Relaxed structures from a DFT study of H2Se adsorbed on β-Si3N4(0001) with 6.0 NH2 and 6.0 NH per nm²

They can include metastable forms and reference structures, such as a clean host or a free molecule. Learned potentials proposed many of the starting structures, and made any amorphous part.

A slab (H47N69SeSi45), relaxed in r2SCAN+rVV10 with the first 60 atoms held:
162
Lattice="13.1581 0 0 -6.5791 11.3953 0 0 0 26" pbc="T T F"
H 10.907 0.976 5
H 6.859 1.361 5
H 1.971 1.461 5
H 4.328 4.775 5
H 0.28 5.159 5
H 8.55 5.26 5
H -2.251 8.573 5
H 6.859 8.957 5
H 1.971 9.058 5
H 4.546 1.866 5.36
H -0.657 2.727 5.36
H 9.268 3.005 5.359
H -2.033 5.664 5.36
H 5.922 6.525 5.36
H 2.689 6.803 5.359
H 4.546 9.463 5.36
H -0.657 10.323 5.36
H -3.89 10.602 5.359
N 8.772 0 6.197
Si 10.487 0.212 6.197
Si 7.731 1.379 6.197
Si 1.52 2.207 6.197
N -0.203 2.392 6.197
N 4.609 2.426 6.197
N 8.752 2.779 6.197
N 2.193 3.798 6.197
Si 3.908 4.011 6.197
Si 1.152 5.177 6.197
Si 8.099 6.006 6.197
N -1.97 6.225 6.197
N 6.376 6.191 6.197
N 2.173 6.577 6.197
N -4.386 7.597 6.197
Si -2.672 7.809 6.197
Si 7.731 8.975 6.197
Si 1.52 9.804 6.197
N -0.203 9.989 6.197
N 4.609 10.023 6.197
N -4.406 10.375 6.197
N 4.386 0 7.649
N 10.985 1.02 7.649
N 1.97 1.372 7.649
N 6.782 1.406 7.649
Si 5.059 1.591 7.649
Si -1.152 2.42 7.649
Si 9.251 3.586 7.649
N -2.193 3.799 7.649
N 4.406 4.818 7.649
N 0.203 5.205 7.649
N 8.549 5.171 7.649
Si -1.52 5.389 7.649
Si 5.427 6.218 7.649
Si 2.672 7.384 7.649
N 4.386 7.597 7.649
N -2.173 8.617 7.649
N 1.97 8.969 7.649
N 6.782 9.003 7.649
Si 5.059 9.188 7.649
Si -1.152 10.017 7.649
Si -3.908 11.183 7.649
N 8.772 0 9.132
Si 10.493 0.2 9.102
Si 7.738 1.39 9.101
Si 1.506 2.209 9.101
N -0.219 2.392 9.095
N 4.617 2.413 9.095
N 8.759 2.793 9.095
N 2.193 3.799 9.13
Si 3.914 3.999 9.103
Si 1.159 5.189 9.102
Si 8.085 6.007 9.102
N -1.962 6.211 9.094
N 6.36 6.19 9.095
N 2.181 6.591 9.095
N -4.386 7.597 9.13
Si -2.665 7.797 9.102
Si 7.738 8.987 9.102
Si 1.506 9.805 9.102
N -0.219 9.989 9.095
N 4.617 10.01 9.095
N -4.399 10.389 9.095
N 10.99 1.003 10.557
N 1.953 1.377 10.555
N 6.793 1.419 10.556
Si 5.072 1.586 10.557
Si -1.164 2.409 10.556
Si 9.247 3.604 10.556
N -2.193 3.799 10.648
N 4.412 4.801 10.557
N 0.217 5.218 10.556
N 8.531 5.176 10.557
Si -1.503 5.386 10.556
Si 5.417 6.207 10.557
Si 2.668 7.4 10.557
N 4.387 7.597 10.649
N -2.167 8.598 10.556
N 1.953 8.973 10.557
N 6.795 9.017 10.557
Si 5.076 9.184 10.557
Si -1.165 10.003 10.556
Si -3.913 11.198 10.557
N 4.385 -0.001 10.652
N -0.159 2.422 11.938
N 4.561 2.451 11.94
N 8.756 2.725 11.937
N 6.423 6.219 11.939
N -2.015 6.251 11.937
N 2.175 6.523 11.939
N -0.153 10.019 11.934
N 4.562 10.049 11.938
N -4.409 10.326 11.94
Si 10.479 0.227 12.02
Si 7.729 1.362 12.011
Si 1.536 2.211 12.016
Si 3.898 4.027 12.021
Si 1.145 5.162 12.02
Si 8.118 6.01 12.021
Si -2.68 7.824 12.023
Si 7.723 8.961 12.021
Si 1.54 9.805 12.02
N 8.773 0 12.186
N 2.193 3.798 12.181
N -4.385 7.6 12.182
H 4.14 1.823 12.622
H 9.513 2.679 12.618
H -0.496 3.103 12.618
H -2.425 5.62 12.624
H 2.93 6.479 12.624
H 6.084 6.896 12.622
H 4.15 9.416 12.623
H -3.654 10.286 12.624
H -0.506 10.674 12.629
N 10.917 1.13 13.428
N 6.728 1.329 13.436
N 2.086 1.376 13.431
N 4.339 4.923 13.431
N 0.145 5.09 13.428
N 8.682 5.178 13.426
N -2.239 8.726 13.419
N 6.723 8.89 13.429
N 2.097 8.975 13.429
H 6.106 2.123 13.531
H 1.742 0.435 13.564
H 11.896 1.342 13.558
H 8.371 4.229 13.568
H 5.318 5.136 13.556
H -0.52 5.838 13.567
H 1.786 8.024 13.565
H -1.268 8.937 13.59
H 6.058 9.637 13.565
H 10.495 0.799 14.285
H 7.275 1.212 14.281
H 1.993 1.92 14.278
H 3.924 4.58 14.287
H 0.641 4.875 14.282
H 8.64 5.716 14.28
H -2.742 8.54 14.272
H 7.221 8.68 14.283
H 2.038 9.51 14.284
H 5.016 0.412 14.62
Se 4.102 0.325 15.774
H -1.367 11.351 16.662

A slab (H47N69SeSi45), relaxed in r2SCAN+rVV10 with the first 60 atoms held:
162
Lattice="13.1581 0 0 -6.5791 11.3953 0 0 0 26" pbc="T T F"
H 10.907 0.976 5
H 6.859 1.361 5
H 1.971 1.461 5
H 4.328 4.775 5
H 0.28 5.159 5
H 8.55 5.26 5
H -2.251 8.573 5
H 6.859 8.957 5
H 1.971 9.058 5
H 4.546 1.866 5.36
H -0.657 2.727 5.36
H 9.268 3.005 5.359
H -2.033 5.664 5.36
H 5.922 6.525 5.36
H 2.689 6.803 5.359
H 4.546 9.463 5.36
H -0.657 10.323 5.36
H -3.89 10.602 5.359
N 8.772 0 6.197
Si 10.487 0.212 6.197
Si 7.731 1.379 6.197
Si 1.52 2.207 6.197
N -0.203 2.392 6.197
N 4.609 2.426 6.197
N 8.752 2.779 6.197
N 2.193 3.798 6.197
Si 3.908 4.011 6.197
Si 1.152 5.177 6.197
Si 8.099 6.006 6.197
N -1.97 6.225 6.197
N 6.376 6.191 6.197
N 2.173 6.577 6.197
N -4.386 7.597 6.197
Si -2.672 7.809 6.197
Si 7.731 8.975 6.197
Si 1.52 9.804 6.197
N -0.203 9.989 6.197
N 4.609 10.023 6.197
N -4.406 10.375 6.197
N 4.386 0 7.649
N 10.985 1.02 7.649
N 1.97 1.372 7.649
N 6.782 1.406 7.649
Si 5.059 1.591 7.649
Si -1.152 2.42 7.649
Si 9.251 3.586 7.649
N -2.193 3.799 7.649
N 4.406 4.818 7.649
N 0.203 5.205 7.649
N 8.549 5.171 7.649
Si -1.52 5.389 7.649
Si 5.427 6.218 7.649
Si 2.672 7.384 7.649
N 4.386 7.597 7.649
N -2.173 8.617 7.649
N 1.97 8.969 7.649
N 6.782 9.003 7.649
Si 5.059 9.188 7.649
Si -1.152 10.017 7.649
Si -3.908 11.183 7.649
N 8.772 -0.001 9.132
Si 10.494 0.2 9.102
Si 7.739 1.389 9.1
Si 1.506 2.208 9.102
N -0.219 2.39 9.094
N 4.618 2.413 9.095
N 8.76 2.791 9.093
N 2.193 3.798 9.129
Si 3.913 3.999 9.102
Si 1.16 5.189 9.102
Si 8.084 6.006 9.102
N -1.961 6.212 9.095
N 6.36 6.19 9.095
N 2.18 6.592 9.095
N -4.386 7.597 9.131
Si -2.665 7.797 9.102
Si 7.738 8.987 9.102
Si 1.506 9.804 9.104
N -0.22 9.99 9.097
N 4.617 10.009 9.095
N -4.398 10.389 9.095
N 10.99 1.001 10.557
N 1.95 1.377 10.556
N 6.795 1.419 10.557
Si 5.074 1.588 10.557
Si -1.161 2.406 10.556
Si 9.251 3.603 10.552
N -2.19 3.797 10.643
N 4.411 4.8 10.557
N 0.218 5.218 10.556
N 8.53 5.173 10.555
Si -1.5 5.383 10.554
Si 5.415 6.206 10.557
Si 2.665 7.4 10.559
N 4.384 7.596 10.649
N -2.168 8.6 10.558
N 1.948 8.973 10.56
N 6.794 9.015 10.556
Si 5.074 9.183 10.557
Si -1.165 10.008 10.557
Si -3.915 11.2 10.557
N 4.384 0.002 10.652
N -0.158 2.417 11.937
N 4.569 2.453 11.942
N 8.766 2.724 11.933
N -2.018 6.245 11.935
N 6.421 6.215 11.938
N 2.173 6.522 11.94
N -0.161 10.024 11.942
N 4.561 10.047 11.939
N -4.405 10.315 11.934
Si 10.479 0.225 12.021
Si 7.733 1.366 12.009
Si 1.536 2.207 12.023
Si 3.898 4.025 12.021
Si 1.145 5.158 12.021
Si 8.115 6.003 12.019
Si -2.684 7.816 12.014
Si 7.722 8.955 12.02
Si 1.535 9.806 12.025
N 8.772 0.001 12.184
N 2.195 3.796 12.181
N 8.771 7.592 12.18
H 4.149 1.82 12.623
H 9.527 2.673 12.611
H -0.499 3.091 12.623
H -2.432 5.612 12.618
H 2.928 6.48 12.624
H 6.081 6.891 12.622
H 4.148 9.415 12.625
H -3.658 10.286 12.626
H -0.511 10.678 12.638
N 10.917 1.127 13.43
N 2.101 1.374 13.416
N 6.749 1.361 13.447
N 4.336 4.925 13.43
N 0.144 5.084 13.426
N 8.678 5.172 13.426
N -2.238 8.694 13.443
N 6.725 8.886 13.429
N 2.09 8.976 13.434
H 6.127 2.159 13.518
H 1.804 0.425 13.584
H 11.897 1.332 13.563
H 8.378 4.216 13.554
H 5.314 5.136 13.568
H -0.52 5.831 13.572
H 1.781 8.023 13.561
H -1.252 8.889 13.559
H 6.061 9.633 13.57
H 10.492 0.794 14.284
H 7.326 1.294 14.278
H 2.194 1.896 14.274
H 3.9 4.609 14.285
H 0.629 4.846 14.28
H 8.605 5.701 14.284
H -2.606 8.264 14.283
H 7.218 8.663 14.283
H 2.005 9.506 14.29
H 5.331 0.449 14.818
H -2.758 10.46 15.063
Se 4.507 0 15.962

A slab (H47N69SeSi45), relaxed in r2SCAN+rVV10 with the first 60 atoms held:
162
Lattice="13.1581 0 0 -6.5791 11.3953 0 0 0 26" pbc="T T F"
H 10.907 0.976 5
H 6.859 1.361 5
H 1.971 1.461 5
H 4.328 4.775 5
H 0.28 5.159 5
H 8.55 5.26 5
H -2.251 8.573 5
H 6.859 8.957 5
H 1.971 9.058 5
H 4.546 1.866 5.36
H -0.657 2.727 5.36
H 9.268 3.005 5.359
H -2.033 5.664 5.36
H 5.922 6.525 5.36
H 2.689 6.803 5.359
H 4.546 9.463 5.36
H -0.657 10.323 5.36
H -3.89 10.602 5.359
N 8.772 0 6.197
Si 10.487 0.212 6.197
Si 7.731 1.379 6.197
Si 1.52 2.207 6.197
N -0.203 2.392 6.197
N 4.609 2.426 6.197
N 8.752 2.779 6.197
N 2.193 3.798 6.197
Si 3.908 4.011 6.197
Si 1.152 5.177 6.197
Si 8.099 6.006 6.197
N -1.97 6.225 6.197
N 6.376 6.191 6.197
N 2.173 6.577 6.197
N -4.386 7.597 6.197
Si -2.672 7.809 6.197
Si 7.731 8.975 6.197
Si 1.52 9.804 6.197
N -0.203 9.989 6.197
N 4.609 10.023 6.197
N -4.406 10.375 6.197
N 4.386 0 7.649
N 10.985 1.02 7.649
N 1.97 1.372 7.649
N 6.782 1.406 7.649
Si 5.059 1.591 7.649
Si -1.152 2.42 7.649
Si 9.251 3.586 7.649
N -2.193 3.799 7.649
N 4.406 4.818 7.649
N 0.203 5.205 7.649
N 8.549 5.171 7.649
Si -1.52 5.389 7.649
Si 5.427 6.218 7.649
Si 2.672 7.384 7.649
N 4.386 7.597 7.649
N -2.173 8.617 7.649
N 1.97 8.969 7.649
N 6.782 9.003 7.649
Si 5.059 9.188 7.649
Si -1.152 10.017 7.649
Si -3.908 11.183 7.649
N 8.772 0 9.132
Si 10.493 0.201 9.102
Si 7.738 1.39 9.101
Si 1.506 2.208 9.102
N -0.219 2.392 9.095
N 4.617 2.413 9.095
N 8.759 2.792 9.095
N 2.193 3.799 9.131
Si 3.914 3.999 9.102
Si 1.159 5.189 9.102
Si 8.085 6.006 9.102
N -1.962 6.211 9.095
N 6.36 6.19 9.095
N 2.181 6.591 9.095
N -4.386 7.597 9.131
Si -2.665 7.797 9.101
Si 7.738 8.987 9.102
Si 1.506 9.805 9.102
N -0.219 9.989 9.095
N 4.617 10.01 9.095
N -4.399 10.389 9.095
N 10.991 1.003 10.556
N 1.953 1.377 10.557
N 6.794 1.419 10.557
Si 5.073 1.587 10.556
Si -1.162 2.408 10.557
Si 9.248 3.603 10.556
N -2.192 3.799 10.648
N 4.411 4.8 10.557
N 0.216 5.219 10.557
N 8.531 5.174 10.556
Si -1.504 5.386 10.557
Si 5.416 6.207 10.557
Si 2.667 7.4 10.557
N 4.386 7.597 10.649
N -2.167 8.598 10.556
N 1.951 8.973 10.557
N 6.794 9.016 10.556
Si 5.075 9.184 10.556
Si -1.164 10.004 10.556
Si -3.913 11.198 10.557
N 4.386 -0.001 10.651
N -0.157 2.418 11.939
N 4.562 2.451 11.94
N 8.758 2.725 11.938
N 6.421 6.217 11.939
N -2.018 6.251 11.938
N 2.174 6.524 11.94
N -0.154 10.022 11.937
N 4.564 10.05 11.938
N -4.407 10.322 11.938
Si 10.479 0.228 12.02
Si 7.728 1.364 12.014
Si 1.538 2.208 12.02
Si 3.897 4.025 12.02
Si 1.144 5.161 12.021
Si 8.116 6.007 12.02
Si -2.685 7.823 12.018
Si 7.721 8.96 12.02
Si 1.542 9.807 12.021
N 8.774 0.002 12.181
N 2.193 3.798 12.184
N 8.77 7.596 12.181
H 4.137 1.819 12.619
H 9.517 2.677 12.617
H -0.497 3.096 12.621
H -2.436 5.618 12.62
H 2.933 6.476 12.619
H 6.082 6.895 12.621
H 4.151 9.418 12.622
H -3.649 10.274 12.619
H -0.494 10.702 12.614
N 10.914 1.129 13.43
N 6.733 1.318 13.438
N 2.103 1.377 13.427
N 4.337 4.927 13.428
N 0.142 5.091 13.427
N 8.68 5.177 13.427
N -2.24 8.734 13.413
N 6.722 8.888 13.428
N 2.106 8.98 13.427
H 6.07 2.079 13.525
H -1.261 8.95 13.53
H 1.792 0.425 13.561
H 11.893 1.334 13.569
H 8.373 4.225 13.564
H 5.316 5.137 13.562
H -0.529 5.834 13.561
H 1.814 8.024 13.572
H 6.058 9.636 13.566
H 10.478 0.807 14.283
H 7.286 1.228 14.282
H 2.039 1.911 14.282
H 3.905 4.607 14.283
H 0.631 4.872 14.283
H 8.627 5.712 14.282
H -2.664 8.454 14.286
H 7.218 8.672 14.281
H 2.084 9.521 14.28
H -0.686 11.042 15.02
H 0.046 9.16 15.551
Se -0.416 10.34 16.287

A slab (H47N69SeSi45), relaxed in r2SCAN+rVV10 with the first 60 atoms held:
162
Lattice="13.1581 0 0 -6.5791 11.3953 0 0 0 26" pbc="T T F"
H 10.907 0.976 5
H 6.859 1.361 5
H 1.971 1.461 5
H 4.328 4.775 5
H 0.28 5.159 5
H 8.55 5.26 5
H -2.251 8.573 5
H 6.859 8.957 5
H 1.971 9.058 5
H 4.546 1.866 5.36
H -0.657 2.727 5.36
H 9.268 3.005 5.359
H -2.033 5.664 5.36
H 5.922 6.525 5.36
H 2.689 6.803 5.359
H 4.546 9.463 5.36
H -0.657 10.323 5.36
H -3.89 10.602 5.359
N 8.772 0 6.197
Si 10.487 0.212 6.197
Si 7.731 1.379 6.197
Si 1.52 2.207 6.197
N -0.203 2.392 6.197
N 4.609 2.426 6.197
N 8.752 2.779 6.197
N 2.193 3.798 6.197
Si 3.908 4.011 6.197
Si 1.152 5.177 6.197
Si 8.099 6.006 6.197
N -1.97 6.225 6.197
N 6.376 6.191 6.197
N 2.173 6.577 6.197
N -4.386 7.597 6.197
Si -2.672 7.809 6.197
Si 7.731 8.975 6.197
Si 1.52 9.804 6.197
N -0.203 9.989 6.197
N 4.609 10.023 6.197
N -4.406 10.375 6.197
N 4.386 0 7.649
N 10.985 1.02 7.649
N 1.97 1.372 7.649
N 6.782 1.406 7.649
Si 5.059 1.591 7.649
Si -1.152 2.42 7.649
Si 9.251 3.586 7.649
N -2.193 3.799 7.649
N 4.406 4.818 7.649
N 0.203 5.205 7.649
N 8.549 5.171 7.649
Si -1.52 5.389 7.649
Si 5.427 6.218 7.649
Si 2.672 7.384 7.649
N 4.386 7.597 7.649
N -2.173 8.617 7.649
N 1.97 8.969 7.649
N 6.782 9.003 7.649
Si 5.059 9.188 7.649
Si -1.152 10.017 7.649
Si -3.908 11.183 7.649
Si 10.491 0.199 9.102
Si 7.738 1.389 9.101
Si 1.507 2.207 9.107
N -0.22 2.388 9.095
N 4.618 2.416 9.092
N 8.758 2.792 9.095
N 2.191 3.799 9.124
Si 3.911 4.001 9.101
Si 1.16 5.189 9.101
Si 8.082 6.005 9.103
N -1.962 6.211 9.096
N 6.36 6.192 9.095
N 2.178 6.593 9.095
N -4.383 7.596 9.131
Si -2.666 7.795 9.09
Si 7.736 8.987 9.104
Si 1.507 9.803 9.103
N -0.22 9.991 9.096
N 4.615 10.009 9.094
N -4.394 10.386 9.102
N 2.191 11.393 9.128
Si -1.501 5.37 10.55
Si -1.165 10.025 10.549
N 4.384 0.009 10.646
N 10.979 1.001 10.555
N 1.956 1.381 10.562
N 6.795 1.418 10.555
Si 5.075 1.598 10.555
Si -1.162 2.397 10.559
Si 9.245 3.599 10.557
N 10.965 3.791 10.646
N 4.409 4.804 10.551
N 0.213 5.221 10.554
N 8.529 5.173 10.559
Si 5.41 6.208 10.556
Si 2.66 7.399 10.561
N 4.379 7.598 10.647
N -2.16 8.602 10.553
N 1.932 8.97 10.563
N 6.793 9.003 10.553
Si 5.074 9.182 10.556
Si -3.917 11.203 10.567
N -0.159 2.396 11.937
N 4.57 2.462 11.937
N 8.751 2.733 11.944
N -2.03 6.231 11.938
N 6.41 6.211 11.942
N 2.161 6.526 11.943
Si -2.728 7.779 11.946
N 4.556 10.05 11.93
N -4.409 10.311 11.936
Si 10.472 0.225 12.023
Si 7.723 1.373 12.021
Si 1.536 2.205 12.038
Si 3.896 4.031 12.017
Si 1.143 5.153 12.019
Si 8.097 5.993 12.026
Si 7.702 8.965 12.034
Si 1.534 9.807 12.028
N -0.182 10.038 11.965
N 8.762 0.002 12.176
N 2.194 3.801 12.157
N 8.758 7.592 12.17
H 4.141 1.828 12.613
H 9.507 2.686 12.627
H -0.514 3.04 12.642
H -2.497 5.595 12.588
H 2.922 6.473 12.621
H 6.078 6.893 12.626
H 4.181 9.418 12.635
H -0.44 10.835 12.559
H -3.943 10.557 12.808
H -1.196 9.094 13.151
N 10.904 1.122 13.432
N 6.711 1.275 13.414
N 4.317 4.936 13.425
N 0.142 5.053 13.419
N 8.688 5.197 13.438
N -2.041 8.556 13.441
N 6.699 8.854 13.425
N 2.077 8.974 13.431
N 2.118 1.459 13.461
H 11.887 1.284 13.6
H 6.026 2 13.565
H 8.386 4.25 13.609
H 5.29 5.145 13.589
H -0.575 5.742 13.571
H 1.808 8.011 13.563
H 6.07 9.626 13.59
H 1.871 0.561 13.862
H -2.722 9.168 14.042
H -1.745 7.827 14.085
H 2.344 2.092 14.215
H 10.444 0.815 14.278
H 7.174 1.014 14.273
H 3.852 4.65 14.275
H 0.593 4.77 14.277
H 8.637 5.759 14.279
H 7.217 8.651 14.274
H 2.055 9.497 14.294
Se -4.043 9.998 15.453
H -2.917 10.451 16.278

A slab (H47N69SeSi45), relaxed in r2SCAN+rVV10 with the first 60 atoms held:
162
Lattice="13.1581 0 0 -6.5791 11.3953 0 0 0 26" pbc="T T F"
H 10.907 0.976 5
H 6.859 1.361 5
H 1.971 1.461 5
H 4.328 4.775 5
H 0.28 5.159 5
H 8.55 5.26 5
H -2.251 8.573 5
H 6.859 8.957 5
H 1.971 9.058 5
H 4.546 1.866 5.36
H -0.657 2.727 5.36
H 9.268 3.005 5.359
H -2.033 5.664 5.36
H 5.922 6.525 5.36
H 2.689 6.803 5.359
H 4.546 9.463 5.36
H -0.657 10.323 5.36
H -3.89 10.602 5.359
N 8.772 0 6.197
Si 10.487 0.212 6.197
Si 7.731 1.379 6.197
Si 1.52 2.207 6.197
N -0.203 2.392 6.197
N 4.609 2.426 6.197
N 8.752 2.779 6.197
N 2.193 3.798 6.197
Si 3.908 4.011 6.197
Si 1.152 5.177 6.197
Si 8.099 6.006 6.197
N -1.97 6.225 6.197
N 6.376 6.191 6.197
N 2.173 6.577 6.197
N -4.386 7.597 6.197
Si -2.672 7.809 6.197
Si 7.731 8.975 6.197
Si 1.52 9.804 6.197
N -0.203 9.989 6.197
N 4.609 10.023 6.197
N -4.406 10.375 6.197
N 4.386 0 7.649
N 10.985 1.02 7.649
N 1.97 1.372 7.649
N 6.782 1.406 7.649
Si 5.059 1.591 7.649
Si -1.152 2.42 7.649
Si 9.251 3.586 7.649
N -2.193 3.799 7.649
N 4.406 4.818 7.649
N 0.203 5.205 7.649
N 8.549 5.171 7.649
Si -1.52 5.389 7.649
Si 5.427 6.218 7.649
Si 2.672 7.384 7.649
N 4.386 7.597 7.649
N -2.173 8.617 7.649
N 1.97 8.969 7.649
N 6.782 9.003 7.649
Si 5.059 9.188 7.649
Si -1.152 10.017 7.649
Si -3.908 11.183 7.649
Si 10.492 0.199 9.102
Si 7.739 1.389 9.101
Si 1.506 2.211 9.098
N -0.219 2.391 9.095
N 4.616 2.413 9.096
N 8.758 2.793 9.095
N 2.193 3.799 9.131
Si 3.915 4.001 9.105
Si 1.158 5.191 9.103
Si 8.084 6.008 9.102
N -1.961 6.212 9.095
N 6.359 6.19 9.095
N 2.181 6.591 9.096
N -4.386 7.598 9.13
Si -2.665 7.798 9.102
Si 7.737 8.987 9.103
Si 1.506 9.802 9.104
N -0.218 9.988 9.094
N 4.617 10.01 9.094
N -4.398 10.389 9.094
N 2.193 11.394 9.131
Si -1.175 2.411 10.549
N 10.985 1.004 10.555
N 1.951 1.37 10.556
N 6.797 1.418 10.556
Si 5.078 1.584 10.553
Si 9.243 3.607 10.556
N 10.961 3.803 10.644
N 4.412 4.8 10.561
N 0.216 5.218 10.558
N 8.528 5.179 10.557
Si -1.503 5.388 10.558
Si 5.416 6.208 10.557
Si 2.668 7.398 10.561
N 4.386 7.598 10.647
N -2.168 8.6 10.556
N 1.95 8.971 10.56
N 6.796 9.022 10.557
Si 5.076 9.185 10.556
Si -1.16 10.003 10.556
Si -3.906 11.192 10.554
N -2.19 11.394 10.645
N -0.168 2.429 11.928
N 4.562 2.449 11.931
N 8.755 2.728 11.938
N 6.423 6.236 11.937
N -2.015 6.254 11.939
N 2.181 6.512 11.94
N -0.154 10.02 11.937
N 4.563 10.053 11.934
N -4.401 10.334 11.943
Si 10.479 0.229 12.023
Si 7.727 1.365 12.018
Si 1.515 2.218 11.995
Si 3.902 4.025 12.03
Si 1.143 5.157 12.024
Si 8.117 6.018 12.019
Si -2.68 7.827 12.021
Si 7.722 8.971 12.023
Si 1.54 9.806 12.024
N 8.772 0.003 12.189
N 2.193 3.785 12.171
N -4.385 7.607 12.18
H 9.512 2.687 12.62
H -0.517 3.075 12.635
H -2.425 5.622 12.627
H 2.929 6.465 12.633
H 6.089 6.923 12.613
H 4.171 9.42 12.631
H -3.644 10.272 12.623
H -0.51 10.678 12.628
H 4.259 1.817 12.667
N 10.927 1.124 13.432
N 6.727 1.324 13.435
N 4.349 4.905 13.44
N 0.15 5.078 13.432
N 8.678 5.184 13.425
N -2.24 8.731 13.425
N 6.72 8.897 13.429
N 2.099 8.973 13.428
H 5.324 5.176 13.472
H 11.914 1.268 13.6
H 6.136 2.131 13.586
H 8.363 4.233 13.554
H -0.51 5.827 13.585
H 1.8 8.019 13.567
H -1.261 8.921 13.58
H 6.098 9.68 13.573
Se 1.991 1.07 13.97
H 10.468 0.807 14.275
H 7.238 1.088 14.276
H 4.109 4.423 14.303
H 0.648 4.842 14.28
H 8.6 5.716 14.281
H -2.705 8.449 14.277
H 7.241 8.708 14.275
H 2.068 9.504 14.286
H 2.022 2.364 14.682
H 4.466 1.908 15.327
N 4.625 2.719 15.918
H 5.606 2.713 16.175
H 4.104 2.55 16.771
